Relaxed point defects in Sc2Nb3Si4 (P41212)

Each is one defect in a periodic cell, named by the atoms that it adds and removes. Nearby atoms may have rearranged, and its site needn't be the most stable one. Unless it was free, the lattice is the bulk crystal's, which may come from another functional.

One Sc vacancy (Nb24Sc15Si32), relaxed in r2SCAN:
71
Lattice="6.898 6.898 0 -6.898 6.898 0 0 0 12.7076" pbc="T T T"
Nb 1.184 1.191 0.014
Sc -3.444 5.802 0.433
Sc 3.454 5.822 0.405
Si 1.334 3.744 0.834
Si 1.368 10.679 0.793
Si -1.422 7.87 0.904
Si 5.54 7.959 0.981
Nb 0.038 12.765 1.544
Nb 0.052 5.885 1.558
Nb -3.495 9.328 1.604
Nb 3.366 9.325 1.601
Si -2.004 4.366 2.27
Si -2.036 11.328 2.272
Si -4.849 7.234 2.388
Si 2.073 7.219 2.386
Sc -0.002 9.26 2.768
Nb 2.261 4.643 3.159
Nb 2.252 11.538 3.18
Sc -2.359 6.88 3.574
Sc 4.579 6.943 3.582
Si -0.308 4.752 3.929
Si -4.474 8.949 4.042
Si -0.325 11.735 3.97
Si 2.474 8.923 4.08
Nb -2.436 3.491 4.748
Nb -2.425 10.389 4.732
Nb 1.013 6.834 4.782
Nb -5.863 6.85 4.804
Si -0.976 8.31 5.439
Si -0.975 1.41 5.507
Si 3.129 5.523 5.543
Si -3.771 5.524 5.552
Sc 1.09 3.443 5.941
Sc 1.091 10.351 5.94
Nb -1.189 5.698 6.337
Nb 5.7 5.7 6.358
Sc -3.438 7.988 6.761
Sc 3.446 7.979 6.779
Si -1.38 10.018 7.143
Si -1.381 3.12 7.162
Si 1.415 5.919 7.248
Si -5.481 5.925 7.259
Nb -0.049 1.024 7.937
Nb -0.048 7.922 7.911
Nb -3.4 4.477 7.967
Nb 3.499 4.479 7.964
Si 2.031 2.478 8.631
Si 2.027 9.379 8.626
Si -2.066 6.572 8.727
Si 4.828 6.572 8.745
Sc -0.007 4.539 9.119
Sc -0.011 11.436 9.12
Nb -2.261 9.155 9.53
Nb 4.638 9.156 9.539
Sc -4.532 6.904 9.934
Sc 2.357 6.908 9.94
Si 0.325 2.076 10.342
Si 0.321 8.968 10.324
Si -2.48 4.87 10.435
Si 4.418 4.872 10.441
Nb 2.423 3.407 11.093
Nb -1.025 6.944 11.143
Nb 2.419 10.297 11.093
Nb 5.868 6.951 11.154
Si 0.982 5.479 11.811
Si 0.977 12.387 11.799
Si -3.13 8.274 11.911
Si 3.794 8.281 11.928
Sc -1.094 3.454 12.295
Sc -1.091 10.344 12.291
Nb 1.196 8.094 12.706

One Nb vacancy (Nb23Sc16Si32), relaxed in r2SCAN:
71
Lattice="6.898 6.898 0 -6.898 6.898 0 0 0 12.7076" pbc="T T T"
Nb -5.704 8.09 0.007
Nb 1.167 8.081 0
Sc -3.501 5.818 0.407
Sc 3.444 5.811 0.432
Si 1.382 10.66 0.786
Si 1.341 3.801 0.853
Si -1.37 7.791 0.885
Si 5.468 7.849 0.913
Nb -3.484 9.301 1.606
Nb 3.421 9.339 1.625
Nb 0.044 12.759 1.56
Si -2.033 4.478 2.262
Si -2.027 11.302 2.28
Si -4.847 7.222 2.388
Si 1.953 7.182 2.351
Sc 0.012 9.282 2.749
Sc 0.006 2.338 2.776
Nb 2.271 4.648 3.188
Nb 2.246 11.536 3.179
Sc -2.383 6.89 3.597
Sc 4.514 6.896 3.576
Si -0.298 4.867 3.917
Si -0.326 11.732 3.977
Si -4.406 8.929 4.074
Si 2.489 8.92 4.054
Nb -2.4 3.512 4.723
Nb 1.062 6.844 4.811
Nb -5.867 6.854 4.798
Nb -2.419 10.393 4.754
Si -0.977 1.42 5.441
Si -0.957 8.313 5.438
Si -3.773 5.517 5.553
Si 3.137 5.513 5.564
Sc 1.086 3.454 5.936
Sc 1.099 10.348 5.941
Nb -1.187 5.705 6.344
Nb -1.186 12.608 6.355
Sc -3.438 7.989 6.765
Sc 3.46 7.993 6.76
Si -1.376 3.127 7.147
Si -1.37 10.023 7.148
Si -5.479 5.928 7.261
Si 1.423 5.928 7.269
Nb -0.046 1.031 7.918
Nb -0.047 7.926 7.921
Nb -3.398 4.479 7.954
Nb 3.504 4.473 7.964
Si 2.032 2.486 8.637
Si 2.033 9.377 8.626
Si -2.069 6.569 8.73
Si 4.824 6.577 8.737
Sc 0.001 4.532 9.12
Sc -0.011 11.436 9.126
Nb -2.259 2.261 9.536
Nb -2.263 9.166 9.531
Sc -4.536 6.913 9.946
Sc 2.361 6.892 9.955
Si 0.319 2.065 10.336
Si 0.329 8.973 10.324
Si -2.476 4.873 10.444
Si 4.408 4.865 10.442
Nb 2.402 3.41 11.121
Nb 5.86 6.939 11.148
Nb -1.013 6.953 11.119
Nb 2.423 10.303 11.087
Si 0.947 5.493 11.835
Si 0.961 12.378 11.796
Si -3.115 8.286 11.922
Si 3.763 8.287 11.924
Sc -1.083 3.415 12.282
Sc -1.093 10.344 12.295

One Si vacancy (Nb24Sc16Si31), relaxed in r2SCAN:
71
Lattice="6.898 6.898 0 -6.898 6.898 0 0 0 12.7076" pbc="T T T"
Sc -3.441 5.808 0.4
Sc 3.443 5.799 0.412
Si 1.382 3.757 0.785
Si 1.386 10.677 0.795
Si -1.399 7.859 0.909
Si 5.471 7.865 0.904
Nb 0.072 5.83 1.506
Nb -3.484 9.302 1.625
Nb 3.406 9.325 1.612
Nb 0.049 12.767 1.564
Si -2.02 4.416 2.259
Si -2.029 11.312 2.267
Si -4.821 7.213 2.38
Si 2.071 7.213 2.356
Sc 0.015 2.346 2.77
Sc 0.014 9.264 2.767
Nb -4.635 4.642 3.178
Nb 2.271 4.633 3.173
Sc -2.349 6.89 3.582
Sc 4.532 6.887 3.586
Si -0.317 4.843 3.943
Si -0.322 11.727 3.976
Si -4.414 8.924 4.085
Si 2.48 8.93 4.073
Nb -2.419 3.505 4.725
Nb -2.419 10.394 4.743
Nb -5.869 6.85 4.792
Nb 1.036 6.85 4.773
Si -0.972 1.416 5.438
Si -0.966 8.314 5.454
Si -3.77 5.523 5.557
Si 3.131 5.519 5.557
Sc 1.083 3.459 5.931
Sc 1.085 10.355 5.948
Nb -1.188 5.706 6.345
Nb 5.707 5.706 6.358
Sc -3.438 7.984 6.77
Sc 3.451 7.989 6.763
Si -1.397 3.117 7.127
Si -1.386 10.027 7.165
Si -5.483 5.929 7.264
Si 1.421 5.938 7.251
Nb -0.054 1.034 7.913
Nb -0.039 7.929 7.923
Nb -3.398 4.49 7.967
Nb 3.477 4.482 7.98
Si 2.026 2.475 8.631
Si 2.031 9.392 8.624
Si -2.054 6.578 8.743
Si 4.817 6.579 8.737
Sc -0.026 4.503 9.027
Sc -0.02 11.446 9.135
Nb 4.633 9.157 9.527
Nb -2.264 9.161 9.557
Sc -4.525 6.9 9.945
Sc 2.331 6.933 9.948
Si 0.311 2.087 10.334
Si 0.335 8.976 10.334
Si -2.431 4.867 10.45
Si 4.368 4.889 10.46
Nb 2.406 3.38 11.107
Nb 5.869 6.954 11.147
Nb 2.434 10.322 11.094
Nb -0.999 6.953 11.162
Si 0.969 12.385 11.798
Si -3.109 8.282 11.912
Si 3.744 8.261 11.913
Sc -1.093 3.43 12.321
Sc -1.082 10.344 12.303
Nb -5.71 8.08 12.705
Nb 1.182 8.116 12.706
